Relaxed point defects in BiSr3Br3 (I4132)

Each is one defect in a periodic cell, named by the atoms that it adds and removes. Nearby atoms may have rearranged, and its site needn't be the most stable one. Unless it was free, the lattice is the bulk crystal's, which may come from another functional.

Br in place of one Bi atom (Bi7Br25Sr24, charge +1, atomic moments summing to 0.2 μB), relaxed in r2SCAN+rVV10:
56
Lattice="0 0 -12.8761 0 12.8761 0 12.8761 0 0" pbc="T T T"
Sr 1.536 11.217 -11.374
Sr 11.217 1.507 -11.342
Br 1.614 1.615 -11.264
Br 8.049 1.6 -11.259
Bi 11.37 4.727 -11.27
Br 4.852 4.82 -11.289
Br 1.619 8.049 -11.28
Br 8.116 7.979 -11.271
Sr 11.285 8.017 -11.313
Br 4.673 11.422 -11.269
Sr 4.883 1.681 -11.166
Sr 8.081 4.811 -11.228
Sr 1.712 4.883 -11.198
Br 11.274 11.246 -11.247
Br 11.421 1.612 -8.206
Bi 1.607 11.372 -8.153
Br 8.087 4.844 -8.053
Br 1.587 4.854 -8.058
Sr 1.65 8.082 -8.069
Sr 8.031 8.051 -8.077
Bi 11.289 8.05 -8.076
Sr 4.868 11.269 -8.072
Sr 11.223 11.291 -8.053
Br 4.818 1.589 -8.029
Sr 1.68 1.715 -7.994
Sr 11.269 4.81 -8.009
Br 4.825 8.086 -8.04
Br 8.046 11.259 -8.042
Br 1.608 8.116 -4.899
Sr 1.566 11.285 -4.863
Br 11.266 11.257 -4.871
Br 1.599 1.622 -4.828
Br 7.978 1.61 -4.763
Sr 4.809 1.652 -4.798
Br 4.842 4.827 -4.792
Sr 8.047 4.804 -4.848
Br 11.255 4.841 -4.832
Sr 4.802 8.032 -4.835
Bi 8.047 8.048 -4.832
Sr 11.291 8.051 -4.817
Bi 4.803 11.291 -4.832
Sr 8.061 11.292 -4.834
Sr 1.507 1.537 -1.661
Sr 11.289 4.825 -1.656
Sr 8.017 1.567 -1.594
Br 11.244 1.631 -1.606
Bi 8.048 4.804 -1.589
Sr 4.808 4.87 -1.608
Br 4.84 8.047 -1.624
Br 11.253 8.009 -1.612
Sr 8.048 8.063 -1.589
Sr 4.825 11.223 -1.592
Br 1.633 11.273 -1.637
Br 8.007 11.268 -1.628
Bi 4.728 1.609 -1.508
Br 1.611 4.676 -1.459

Br in place of one Sr atom (Bi8Br25Sr23, charge +1), relaxed in r2SCAN+rVV10:
56
Lattice="0 0 -12.8761 0 12.8761 0 12.8761 0 0" pbc="T T T"
Bi 2.228 1.606 -11.946
Br 8.171 1.715 -11.379
Sr 1.785 4.844 -11.407
Br 1.87 8.007 -11.283
Sr 11.582 8.162 -11.332
Br 11.251 11.351 -11.291
Sr 11.308 1.673 -11.244
Br 4.993 4.809 -11.177
Bi 11.432 4.907 -11.235
Sr 8.159 4.962 -11.186
Br 8.372 8.134 -11.195
Br 4.746 11.237 -11.067
Sr 1.523 11.38 -11.147
Sr 5.198 1.591 -10.87
Br 0.525 0.993 -9.231
Br 1.833 4.485 -8.292
Br 10.113 1.863 -8.176
Sr 11.621 4.552 -7.984
Br 8.435 5.226 -8.027
Sr 2.17 7.416 -8.014
Sr 8.383 8.294 -8.025
Bi 11.814 8.336 -8.03
Br 7.976 11.335 -7.956
Sr 11.153 11.898 -8.033
Br 4.797 1.273 -7.928
Br 5.177 7.986 -7.923
Bi 1.176 10.501 -7.948
Sr 4.712 11.08 -7.939
Br 1.4 1.28 -5.08
Sr 4.471 1.641 -4.886
Sr 8.083 4.834 -4.869
Br 11.291 4.916 -4.825
Br 1.766 7.813 -4.763
Bi 8.19 8.112 -4.789
Br 11.198 11.348 -4.817
Sr 8.007 11.37 -4.753
Br 7.67 1.664 -4.652
Br 4.867 4.824 -4.731
Sr 4.931 8.007 -4.693
Sr 11.423 8.115 -4.74
Sr 1.503 11.039 -4.715
Bi 4.728 11.257 -4.7
Sr 1.128 1.554 -2.12
Br 1.525 4.799 -1.766
Sr 7.819 1.654 -1.552
Bi 7.991 4.891 -1.582
Sr 11.249 4.907 -1.62
Br 11.299 8.088 -1.59
Br 1.419 11.179 -1.571
Br 7.813 11.358 -1.553
Br 11.009 1.69 -1.549
Sr 4.749 4.899 -1.525
Br 4.904 8.055 -1.52
Sr 8.105 8.164 -1.516
Bi 4.411 1.609 -1.36
Sr 4.601 11.189 -1.432

Br in place of one Sr atom (Bi8Br25Sr23, charge -1), relaxed in r2SCAN+rVV10:
56
Lattice="0 0 -12.8761 0 12.8761 0 12.8761 0 0" pbc="T T T"
Br 8.118 1.612 -11.452
Sr 11.421 8.094 -11.37
Sr 1.443 11.147 -11.398
Br 11.076 11.288 -11.38
Sr 11.292 1.62 -11.261
Br 4.928 4.752 -11.294
Sr 8.11 4.775 -11.262
Bi 11.365 4.888 -11.272
Br 1.727 7.909 -11.254
Br 8.207 8.01 -11.283
Br 4.652 11.125 -11.273
Sr 4.886 1.514 -11.235
Sr 1.748 4.659 -11.151
Bi 1.629 1.421 -10.926
Br 5.72 1.479 -8.244
Br 10.649 1.78 -8.205
Sr 10.72 11.669 -8.162
Br 8.333 5.057 -8.078
Sr 8.146 8.14 -8.122
Br 4.963 8.212 -8.051
Bi 11.573 8.349 -8.104
Bi 0.857 10.724 -8.116
Br 7.744 11.168 -8.09
Sr 4.473 11.512 -8.091
Br 1.752 4.732 -8.027
Sr 11.542 4.745 -8.02
Sr 1.969 7.689 -8.018
Br 2.366 0.658 -7.265
Sr 4.4 1.7 -5.124
Sr 1.38 11.722 -4.956
Sr 8.085 4.812 -4.905
Br 11.289 5.05 -4.877
Br 1.654 8.023 -4.858
Bi 8.112 8.099 -4.891
Sr 7.85 11.37 -4.88
Br 11.036 11.439 -4.925
Br 7.924 1.645 -4.85
Br 4.889 4.882 -4.843
Sr 4.826 8.063 -4.812
Sr 11.369 8.259 -4.812
Bi 4.635 11.262 -4.844
Br 1.247 1.87 -4.268
Bi 4.843 1.591 -1.697
Sr 8.084 1.594 -1.705
Sr 11.399 4.825 -1.676
Br 1.519 11.231 -1.668
Br 7.939 11.264 -1.695
Sr 4.859 4.817 -1.628
Bi 8.129 4.861 -1.648
Br 4.915 8.032 -1.634
Sr 8.094 8.101 -1.622
Br 11.304 8.076 -1.649
Sr 4.718 11.234 -1.61
Br 11.259 1.66 -1.531
Br 1.7 4.819 -1.431
Sr 1.614 1.57 -1.349

Br in place of one Sr atom (Bi8Br25Sr23, charge -3), relaxed in r2SCAN+rVV10:
56
Lattice="0 0 -12.8761 0 12.8761 0 12.8761 0 0" pbc="T T T"
Br 4.905 4.904 -11.615
Sr 1.702 5.068 -11.624
Br 7.978 1.647 -11.378
Br 8.082 8.063 -11.398
Sr 11.294 8.167 -11.376
Br 1.539 8.375 -11.42
Sr 8.073 4.822 -11.322
Bi 11.316 4.934 -11.322
Sr 4.764 1.748 -11.219
Br 4.799 11.392 -11.208
Sr 11.193 1.677 -11.14
Br 11.279 11.355 -11.127
Sr 1.602 11.527 -11.016
Bi 1.543 1.88 -10.925
Br 2.353 5.559 -8.801
Br 7.716 4.94 -8.241
Sr 8.118 7.987 -8.164
Br 4.971 8.276 -8.175
Sr 1.712 8.378 -8.188
Br 5.337 1.529 -8.103
Br 10.741 1.61 -8.138
Sr 12.362 4.431 -8.085
Bi 11.378 7.959 -8.147
Br 8.129 11.16 -7.991
Sr 4.928 11.39 -8.011
Sr 11.342 11.385 -7.892
Bi 1.695 11.66 -7.771
Br 1.564 3.478 -6.196
Sr 3.627 1.535 -5.356
Sr 8.041 4.547 -5.082
Br 4.921 4.75 -4.964
Br 1.623 7.796 -4.958
Sr 4.818 7.924 -5.006
Br 11.155 4.726 -4.909
Sr 11.271 7.808 -4.947
Bi 8.044 7.9 -4.925
Bi 4.775 11.208 -4.754
Sr 8.014 11.199 -4.818
Br 8.5 1.388 -4.69
Br 11.189 10.928 -4.742
Sr 1.517 10.892 -4.589
Br 0.835 0.843 -4.122
Br 1.596 4.722 -1.855
Sr 4.82 4.692 -1.874
Bi 4.732 1.489 -1.778
Br 4.838 7.905 -1.753
Sr 7.995 1.468 -1.665
Bi 8.056 4.709 -1.746
Sr 11.283 4.667 -1.722
Sr 8.042 7.928 -1.711
Br 11.248 7.92 -1.737
Br 7.997 11.111 -1.581
Sr 4.785 11.144 -1.52
Br 11.151 1.506 -1.376
Sr 1.529 1.476 -1.317
Br 1.664 11.115 -1.301

Br in place of one Sr atom (Bi8Br25Sr23, charge -2, atomic moments summing to 0.6 μB), relaxed in r2SCAN+rVV10:
56
Lattice="0 0 -12.8761 0 12.8761 0 12.8761 0 0" pbc="T T T"
Br 4.916 4.818 -11.543
Sr 1.753 4.934 -11.471
Br 1.595 8.223 -11.45
Br 7.975 1.601 -11.372
Br 8.145 8.001 -11.391
Sr 11.329 8.046 -11.378
Sr 8.111 4.783 -11.292
Bi 11.383 4.8 -11.256
Br 4.81 11.317 -11.307
Sr 4.801 1.662 -11.23
Br 11.3 11.246 -11.209
Sr 1.616 11.308 -11.229
Sr 11.14 1.566 -11.066
Bi 1.54 1.648 -10.696
Br 2.359 5.587 -8.701
Br 7.812 4.939 -8.211
Sr 8.134 7.988 -8.172
Br 4.968 8.341 -8.205
Sr 1.743 8.43 -8.217
Br 5.324 1.601 -8.121
Br 10.775 1.561 -8.064
Bi 11.421 7.946 -8.137
Br 8.131 11.168 -8.058
Sr 4.974 11.47 -8.112
Sr 12.346 4.442 -7.958
Sr 11.306 11.333 -7.99
Bi 1.698 11.866 -8.007
Br 1.594 3.627 -6.039
Sr 3.715 1.691 -5.265
Sr 8.042 4.602 -5.052
Br 1.611 7.961 -5.003
Sr 4.804 7.98 -5.03
Br 4.94 4.791 -4.908
Br 11.141 4.767 -4.86
Bi 8.027 7.949 -4.935
Sr 11.262 7.856 -4.924
Sr 7.977 11.242 -4.878
Bi 4.706 11.276 -4.878
Br 11.173 10.996 -4.834
Br 8.318 1.442 -4.719
Sr 1.461 11.056 -4.717
Br 0.844 0.953 -4.087
Sr 4.822 4.727 -1.815
Br 4.829 7.939 -1.786
Bi 4.679 1.514 -1.743
Sr 7.967 1.482 -1.677
Sr 11.283 4.642 -1.673
Br 1.601 4.656 -1.693
Bi 8.056 4.721 -1.708
Sr 8.038 7.946 -1.708
Br 11.247 7.884 -1.713
Br 7.945 11.138 -1.661
Sr 4.762 11.151 -1.631
Br 1.621 11.078 -1.443
Br 11.133 1.467 -1.317
Sr 1.479 1.437 -1.247

Bi in place of one Br atom (Bi9Br23Sr24, charge -2), loosely relaxed in r2SCAN+rVV10:
56
Lattice="0 0 -12.8761 0 12.8761 0 12.8761 0 0" pbc="T T T"
Sr 1.639 4.929 -11.55
Bi 1.611 1.625 -11.282
Sr 11.257 1.582 -11.268
Sr 11.28 8.035 -11.282
Sr 1.592 11.28 -11.317
Sr 4.84 1.61 -11.238
Br 8.049 1.588 -11.246
Br 4.88 4.76 -11.172
Sr 8.01 4.802 -11.249
Bi 11.23 4.806 -11.238
Br 8.055 8.024 -11.225
Br 1.578 8.126 -11.189
Br 4.815 11.264 -11.236
Br 11.259 11.253 -11.205
Sr 1.629 1.66 -8.06
Br 1.577 4.837 -8.116
Sr 1.63 8.011 -8.066
Sr 4.842 11.236 -8.051
Bi 1.61 11.274 -8.054
Br 4.838 1.546 -8.033
Br 11.282 1.58 -8.047
Br 8.047 4.835 -8.044
Sr 11.274 4.787 -8.034
Br 4.826 8.046 -7.973
Sr 8.018 8.009 -8.041
Bi 11.256 8.038 -8.004
Br 8.048 11.229 -8.01
Sr 11.254 11.271 -8.019
Br 4.981 4.757 -4.974
Br 1.609 8.173 -4.956
Br 1.643 1.529 -4.907
Br 11.147 4.739 -4.92
Sr 4.817 1.62 -4.815
Br 8.041 1.562 -4.805
Sr 8.053 4.766 -4.847
Bi 8.048 8.019 -4.805
Bi 4.84 11.218 -4.818
Br 11.27 11.19 -4.828
Sr 1.59 11.282 -4.792
Sr 8.078 11.255 -4.791
Sr 4.749 7.931 -4.7
Sr 11.346 7.917 -4.716
Bi 1.613 5.18 -1.966
Sr 1.583 1.89 -1.71
Bi 4.868 1.576 -1.586
Sr 8.088 1.588 -1.583
Bi 8.047 4.827 -1.61
Sr 11.333 4.821 -1.65
Sr 4.765 4.863 -1.606
Sr 8.045 8.062 -1.553
Sr 4.824 11.247 -1.567
Br 1.645 11.332 -1.617
Br 8.05 11.26 -1.617
Br 11.219 1.513 -1.543
Br 4.951 8.132 -1.522
Br 11.117 8.193 -1.543

Bi in place of one Br atom (Bi9Br23Sr24, charge -1, atomic moments summing to 0.6 μB), loosely relaxed in r2SCAN+rVV10:
56
Lattice="0 0 -12.8761 0 12.8761 0 12.8761 0 0" pbc="T T T"
Sr 4.857 1.608 -11.262
Br 8.05 1.599 -11.258
Sr 11.244 1.605 -11.269
Bi 1.613 1.683 -11.34
Sr 1.654 4.977 -11.317
Sr 11.264 8.064 -11.289
Sr 1.589 11.302 -11.346
Br 4.791 11.276 -11.268
Br 4.888 4.763 -11.168
Sr 8.026 4.81 -11.219
Bi 11.249 4.835 -11.207
Br 8.054 8.028 -11.241
Br 1.575 8.149 -11.194
Br 11.271 11.278 -11.235
Br 4.828 1.576 -8.059
Br 11.308 1.612 -8.061
Sr 1.634 1.689 -8.083
Sr 8.022 8.023 -8.053
Bi 1.61 11.312 -8.093
Sr 4.852 11.259 -8.084
Br 8.058 4.841 -8.019
Sr 11.262 4.813 -7.995
Br 1.594 4.87 -8.049
Sr 1.629 8.059 -8.045
Br 4.823 8.061 -8.009
Bi 11.264 8.065 -8.017
Br 8.048 11.235 -8.017
Sr 11.244 11.303 -8.043
Br 1.648 1.535 -4.929
Br 4.934 4.793 -4.876
Br 11.191 4.817 -4.854
Br 1.61 8.093 -4.877
Sr 4.835 1.627 -4.845
Br 8.043 1.579 -4.811
Sr 8.052 4.777 -4.829
Sr 4.794 7.969 -4.781
Bi 8.048 8.026 -4.812
Sr 11.302 7.997 -4.754
Bi 4.833 11.233 -4.846
Br 11.273 11.225 -4.845
Sr 1.591 11.262 -4.84
Sr 8.075 11.267 -4.806
Sr 1.571 1.66 -1.757
Bi 1.608 4.994 -1.774
Br 1.627 11.268 -1.651
Bi 4.851 1.545 -1.616
Sr 8.074 1.556 -1.593
Sr 4.841 4.821 -1.563
Bi 8.047 4.8 -1.586
Sr 11.253 4.781 -1.607
Sr 8.041 8.044 -1.563
Br 4.903 8.069 -1.601
Br 11.158 8.095 -1.578
Sr 4.835 11.209 -1.594
Br 8.039 11.232 -1.625
Br 11.211 1.509 -1.548

Bi in place of one Sr atom (Bi9Br24Sr23, charge +1), loosely relaxed in r2SCAN+rVV10:
56
Lattice="0 0 -12.8761 0 12.8761 0 12.8761 0 0" pbc="T T T"
Bi 1.673 1.606 -11.306
Br 8.074 1.624 -11.307
Br 4.863 4.802 -11.257
Bi 11.338 4.824 -11.251
Br 8.099 8.038 -11.266
Br 1.624 8.083 -11.279
Sr 11.275 8.082 -11.315
Sr 1.612 11.198 -11.339
Sr 4.982 1.629 -11.174
Sr 11.172 1.599 -11.217
Sr 8.069 4.849 -11.227
Sr 1.696 4.946 -11.235
Br 4.76 11.311 -11.231
Br 11.341 11.306 -11.226
Bi 1.606 1.201 -8.461
Br 5.071 1.551 -8.073
Br 11.019 1.589 -8.122
Br 1.712 4.923 -8.141
Sr 1.69 7.929 -8.075
Sr 8.055 8.032 -8.078
Bi 11.338 8.114 -8.062
Br 4.832 8.155 -8.055
Sr 4.925 11.328 -8.064
Sr 11.424 4.772 -7.982
Br 8.182 4.873 -8.049
Bi 1.551 11.226 -8.05
Br 8.021 11.236 -8.04
Sr 11.114 11.364 -8.034
Sr 4.668 1.685 -4.888
Sr 8.046 4.799 -4.863
Br 1.605 8.133 -4.91
Br 11.231 11.279 -4.862
Br 7.909 1.614 -4.792
Br 4.837 4.853 -4.778
Br 11.257 4.886 -4.814
Sr 4.797 8.031 -4.835
Bi 8.039 8.066 -4.842
Sr 11.282 8.072 -4.802
Bi 4.755 11.291 -4.838
Sr 8.024 11.313 -4.815
Br 1.499 1.521 -4.735
Sr 1.52 11.303 -4.711
Sr 1.526 1.586 -1.729
Sr 8.036 1.585 -1.634
Bi 8.054 4.824 -1.6
Sr 11.296 4.829 -1.634
Sr 4.811 4.862 -1.59
Br 11.254 8.039 -1.614
Br 4.837 8.052 -1.626
Sr 8.046 8.071 -1.592
Sr 4.818 11.227 -1.58
Br 1.593 11.256 -1.576
Br 7.995 11.272 -1.626
Bi 4.754 1.602 -1.548
Br 11.259 1.606 -1.512
Br 1.612 4.753 -1.529

Bi in place of one Sr atom (Bi9Br24Sr23, charge -1), loosely relaxed in r2SCAN+rVV10:
56
Lattice="0 0 -12.8761 0 12.8761 0 12.8761 0 0" pbc="T T T"
Bi 1.775 1.558 -11.35
Br 8.098 1.609 -11.432
Br 4.881 4.813 -11.265
Br 1.635 8.026 -11.294
Br 8.111 8.012 -11.252
Sr 1.642 11.199 -11.331
Br 4.838 11.247 -11.302
Br 11.36 11.257 -11.282
Sr 4.997 1.595 -11.182
Sr 1.696 4.839 -11.171
Sr 8.081 4.784 -11.184
Bi 11.33 4.807 -11.21
Sr 11.3 8.062 -11.248
Sr 11.311 1.562 -10.997
Bi 1.159 1.184 -8.484
Br 5.522 1.48 -8.124
Br 10.081 1.656 -8.132
Br 1.638 4.958 -8.086
Sr 1.648 7.974 -8.08
Sr 8.078 8.072 -8.055
Bi 1.671 11.17 -8.092
Br 8.09 11.166 -8.051
Sr 4.962 11.345 -8.109
Sr 11.294 11.541 -8.067
Sr 11.333 4.678 -7.95
Br 8.049 4.97 -8.02
Br 4.866 8.114 -8.04
Bi 11.298 8.092 -8.023
Sr 4.638 1.695 -5.043
Br 1.633 8.124 -4.878
Sr 4.82 8.064 -4.854
Bi 4.829 11.307 -4.858
Sr 8.082 11.363 -4.88
Br 7.918 1.659 -4.761
Sr 8.04 4.825 -4.844
Br 4.839 4.887 -4.785
Br 11.243 4.882 -4.765
Bi 8.062 8.095 -4.798
Sr 11.308 8.085 -4.799
Sr 1.589 11.318 -4.807
Br 11.288 11.297 -4.849
Br 1.477 1.519 -4.689
Sr 1.512 1.565 -1.675
Br 8.026 11.296 -1.657
Bi 4.779 1.628 -1.643
Sr 8.049 1.61 -1.643
Sr 11.292 4.794 -1.578
Sr 4.795 4.862 -1.585
Bi 8.045 4.864 -1.574
Br 11.263 8.016 -1.581
Br 4.846 8.073 -1.637
Sr 8.06 8.104 -1.557
Br 1.63 11.217 -1.627
Sr 4.837 11.274 -1.617
Br 11.234 1.624 -1.474
Br 1.601 4.776 -1.519

Bi in place of one Sr atom (Bi9Br24Sr23, charge -3), loosely relaxed in r2SCAN+rVV10:
56
Lattice="0 0 -12.8761 0 12.8761 0 12.8761 0 0" pbc="T T T"
Bi 1.735 1.52 -11.479
Br 8.006 1.662 -11.372
Bi 11.199 4.9 -11.274
Br 1.62 7.996 -11.307
Br 8.075 8.089 -11.27
Sr 11.324 8.098 -11.259
Br 4.898 11.232 -11.284
Br 11.315 11.257 -11.318
Br 4.81 4.793 -11.238
Sr 8.002 4.859 -11.204
Sr 1.621 11.201 -11.166
Sr 4.892 1.579 -11.124
Sr 11.181 1.614 -11.129
Sr 1.551 4.656 -10.848
Bi 0.512 1.747 -8.799
Br 5.45 1.439 -8.079
Br 4.998 8.02 -8.052
Sr 1.692 8.113 -8.079
Sr 8.146 8.061 -8.058
Sr 5.001 11.232 -8.067
Sr 11.473 11.669 -8.069
Sr 11.48 4.524 -8.005
Br 8.044 4.961 -8.047
Bi 11.35 8.103 -8.049
Br 8.152 11.148 -8.044
Bi 1.867 11.274 -7.965
Br 9.95 1.626 -7.87
Br 1.891 5.177 -7.847
Sr 4.599 1.622 -5.022
Sr 8.045 4.793 -4.88
Sr 4.819 8.026 -4.89
Sr 8.144 11.345 -4.89
Br 4.84 4.842 -4.762
Br 11.237 4.851 -4.779
Sr 11.335 8.05 -4.845
Bi 8.081 8.066 -4.803
Sr 1.65 11.234 -4.81
Bi 4.913 11.257 -4.784
Br 11.328 11.256 -4.804
Br 1.491 1.466 -4.722
Br 7.858 1.639 -4.69
Br 1.632 8.038 -4.74
Sr 1.477 1.578 -1.726
Bi 4.753 1.618 -1.618
Sr 7.995 1.624 -1.6
Br 11.176 1.668 -1.598
Sr 11.272 4.848 -1.588
Bi 7.991 4.866 -1.604
Br 4.862 8.057 -1.638
Sr 8.066 8.1 -1.574
Br 11.252 8.067 -1.627
Br 1.65 11.203 -1.591
Sr 4.813 11.266 -1.566
Br 8.052 11.298 -1.63
Br 1.559 4.794 -1.504
Sr 4.723 4.847 -1.548

Bi in place of one Sr atom (Bi9Br24Sr23, charge -2, atomic moments summing to 0.5 μB), loosely relaxed in r2SCAN+rVV10:
56
Lattice="0 0 -12.8761 0 12.8761 0 12.8761 0 0" pbc="T T T"
Bi 1.771 1.647 -11.476
Br 8.065 1.626 -11.417
Br 4.897 4.826 -11.267
Br 8.111 8.027 -11.269
Br 1.635 8.094 -11.294
Sr 11.325 8.069 -11.261
Br 11.298 11.234 -11.33
Br 4.821 11.268 -11.264
Sr 4.959 1.605 -11.157
Sr 8.085 4.807 -11.204
Bi 11.311 4.836 -11.242
Sr 1.575 11.313 -11.19
Sr 11.243 1.567 -11.052
Sr 1.681 4.857 -11.082
Bi 0.73 1.441 -8.703
Br 5.417 1.452 -8.093
Br 9.989 1.599 -8.065
Sr 8.109 8.03 -8.062
Sr 1.668 8.092 -8.074
Sr 4.98 11.272 -8.064
Sr 11.349 11.529 -8.099
Sr 11.527 4.502 -7.982
Br 8.093 4.933 -8.043
Br 1.835 5.107 -8.028
Bi 11.326 8.045 -8.045
Br 4.927 8.066 -8.046
Br 8.111 11.129 -8.046
Bi 1.775 11.307 -7.951
Sr 4.632 1.643 -5.017
Sr 8.067 4.795 -4.879
Sr 4.814 8.032 -4.869
Sr 8.104 11.329 -4.881
Br 7.904 1.63 -4.752
Br 4.864 4.849 -4.779
Br 11.261 4.844 -4.781
Sr 11.316 8.045 -4.833
Br 1.621 8.065 -4.795
Bi 8.066 8.062 -4.807
Sr 1.603 11.26 -4.757
Bi 4.865 11.267 -4.796
Br 11.287 11.253 -4.842
Br 1.499 1.49 -4.74
Sr 1.506 1.59 -1.741
Bi 4.777 1.62 -1.63
Sr 8.034 1.608 -1.64
Br 11.215 1.638 -1.551
Sr 4.794 4.847 -1.579
Sr 11.303 4.812 -1.587
Bi 8.049 4.856 -1.602
Br 11.258 8.03 -1.611
Br 4.867 8.053 -1.634
Sr 8.071 8.091 -1.577
Br 1.633 11.236 -1.57
Sr 4.815 11.262 -1.566
Br 8.034 11.285 -1.643
Br 1.611 4.829 -1.527

Sr in place of one Br atom (Bi8Br23Sr25, charge +1), loosely relaxed in r2SCAN+rVV10:
56
Lattice="0 0 -12.8761 0 12.8761 0 12.8761 0 0" pbc="T T T"
Sr 1.646 4.885 -11.578
Sr 1.595 11.256 -11.265
Bi 1.595 1.64 -11.229
Sr 4.845 1.62 -11.213
Br 8.028 1.636 -11.228
Sr 11.212 1.566 -11.207
Br 4.826 4.828 -11.174
Sr 8.027 4.823 -11.189
Bi 11.292 4.827 -11.181
Br 8.07 8.015 -11.201
Br 1.599 8.054 -11.237
Sr 11.265 8.076 -11.231
Br 4.79 11.298 -11.229
Br 11.28 11.259 -11.178
Sr 1.661 8.008 -8.102
Sr 4.873 11.252 -8.054
Sr 1.622 1.581 -8.046
Br 4.81 1.584 -8.013
Br 11.303 1.596 -7.992
Br 8.042 4.823 -7.977
Sr 11.209 4.775 -7.995
Br 4.839 8.041 -7.955
Sr 8.039 8.033 -8.029
Bi 11.299 8.02 -7.956
Bi 1.617 11.227 -7.985
Br 8.057 11.23 -7.967
Sr 11.24 11.279 -7.995
Br 1.551 4.771 -7.609
Br 1.664 1.698 -4.86
Sr 4.932 1.605 -4.833
Br 8.076 1.62 -4.779
Sr 8.074 4.796 -4.803
Br 4.709 4.87 -4.806
Br 11.364 4.862 -4.767
Br 1.652 7.903 -4.802
Bi 8.069 8.031 -4.775
Sr 4.881 8.087 -4.769
Sr 1.589 11.291 -4.75
Bi 4.818 11.282 -4.79
Sr 8.08 11.295 -4.772
Br 11.286 11.292 -4.777
Sr 11.259 8.145 -4.712
Sr 1.602 4.799 -4.436
Sr 1.522 1.649 -1.574
Bi 4.789 1.637 -1.6
Bi 8.046 4.828 -1.582
Br 4.865 8.074 -1.591
Br 1.606 11.288 -1.593
Br 8.012 11.266 -1.589
Sr 8.045 1.574 -1.549
Br 11.201 1.556 -1.512
Sr 11.336 4.78 -1.519
Sr 4.769 4.883 -1.466
Br 11.239 8.026 -1.545
Sr 8.054 8.083 -1.508
Sr 4.813 11.262 -1.526

Sr in place of one Br atom (Bi8Br23Sr25, charge +3), relaxed in r2SCAN+rVV10:
56
Lattice="0 0 -12.8761 0 12.8761 0 12.8761 0 0" pbc="T T T"
Bi 1.526 1.589 -11.316
Br 7.951 1.669 -11.277
Br 1.65 7.951 -11.258
Sr 1.63 11.166 -11.268
Br 4.81 11.348 -11.272
Sr 11.126 1.501 -11.223
Sr 4.793 1.641 -11.248
Bi 11.294 4.784 -11.168
Br 8.121 8.029 -11.163
Sr 11.3 8.05 -11.189
Br 11.321 11.205 -11.185
Sr 1.641 4.802 -11.068
Br 4.793 4.852 -11.138
Sr 8.003 4.853 -11.123
Sr 1.561 1.476 -8.095
Br 4.724 1.637 -8.063
Sr 1.741 8.034 -8.125
Sr 4.937 11.28 -8.087
Br 11.28 1.551 -8.01
Sr 11.114 4.713 -7.97
Sr 8.096 8.068 -7.993
Bi 1.661 11.191 -8.01
Br 8.109 11.247 -7.96
Sr 11.268 11.226 -7.994
Br 1.602 4.714 -7.874
Br 8 4.838 -7.933
Bi 11.382 7.943 -7.913
Br 4.898 8.054 -7.941
Sr 4.91 1.649 -4.914
Br 1.586 1.75 -4.876
Sr 1.681 4.786 -4.883
Br 8.039 1.698 -4.762
Sr 8.038 4.852 -4.777
Br 1.728 7.84 -4.759
Sr 4.954 8.162 -4.779
Sr 1.626 11.21 -4.794
Bi 4.85 11.349 -4.807
Br 11.35 11.304 -4.768
Sr 8.132 11.358 -4.78
Br 4.706 4.952 -4.699
Bi 8.13 8.076 -4.725
Sr 11.303 8.169 -4.678
Br 11.531 4.857 -4.617
Bi 4.582 1.803 -1.673
Sr 1.374 1.209 -1.608
Sr 7.923 1.639 -1.57
Br 11.143 1.659 -1.583
Br 4.846 8.135 -1.597
Br 1.619 11.04 -1.608
Sr 4.814 11.332 -1.553
Br 7.975 11.37 -1.582
Sr 11.128 4.811 -1.462
Bi 8 4.896 -1.528
Br 11.314 7.957 -1.517
Sr 8.086 8.187 -1.459
Sr 4.883 5.016 -1.375

Sr in place of one Br atom (Bi8Br23Sr25, charge -1, atomic moments summing to 0.5 μB), loosely relaxed in r2SCAN+rVV10:
56
Lattice="0 0 -12.8761 0 12.8761 0 12.8761 0 0" pbc="T T T"
Sr 1.706 4.93 -11.643
Br 8.038 1.642 -11.25
Sr 8.061 4.833 -11.261
Sr 11.284 8.084 -11.291
Sr 1.596 11.309 -11.285
Sr 11.234 1.59 -11.22
Bi 1.604 1.688 -11.236
Sr 4.852 1.662 -11.248
Br 4.885 4.845 -11.196
Bi 11.338 4.838 -11.245
Br 8.097 8.025 -11.245
Br 1.607 8.111 -11.235
Br 4.791 11.33 -11.229
Br 11.269 11.273 -11.209
Br 8.068 4.83 -8.068
Sr 1.613 8.03 -8.078
Sr 7.982 8.021 -8.051
Br 4.818 1.539 -8.05
Sr 1.623 1.638 -8.032
Br 11.274 1.62 -8.018
Sr 11.239 4.815 -8.021
Bi 11.238 8.055 -8.037
Sr 4.823 11.224 -8.04
Br 8.017 11.233 -8.007
Bi 1.58 11.274 -8.019
Sr 11.211 11.298 -8.022
Br 4.788 8.03 -7.947
Br 1.544 4.818 -7.604
Br 4.941 4.653 -5.096
Sr 4.924 1.552 -4.854
Br 1.678 1.675 -4.863
Sr 8.063 4.769 -4.87
Br 1.482 8.078 -4.878
Br 8.1 1.569 -4.807
Br 11.325 4.886 -4.849
Bi 7.978 8.012 -4.811
Sr 11.199 8.113 -4.782
Bi 4.788 11.19 -4.796
Sr 1.561 11.282 -4.764
Sr 8.034 11.259 -4.794
Br 11.237 11.292 -4.832
Sr 4.721 7.915 -4.642
Sr 1.729 4.877 -4.239
Sr 8.042 1.58 -1.592
Sr 1.498 1.737 -1.61
Bi 4.79 1.689 -1.622
Sr 11.37 4.716 -1.62
Bi 8.084 4.83 -1.635
Sr 4.784 4.986 -1.624
Sr 8.097 8.089 -1.566
Br 11.263 8.053 -1.603
Br 1.605 11.33 -1.595
Sr 4.827 11.308 -1.553
Br 8.047 11.274 -1.622
Br 11.169 1.436 -1.459
Br 5.007 8.199 -1.408
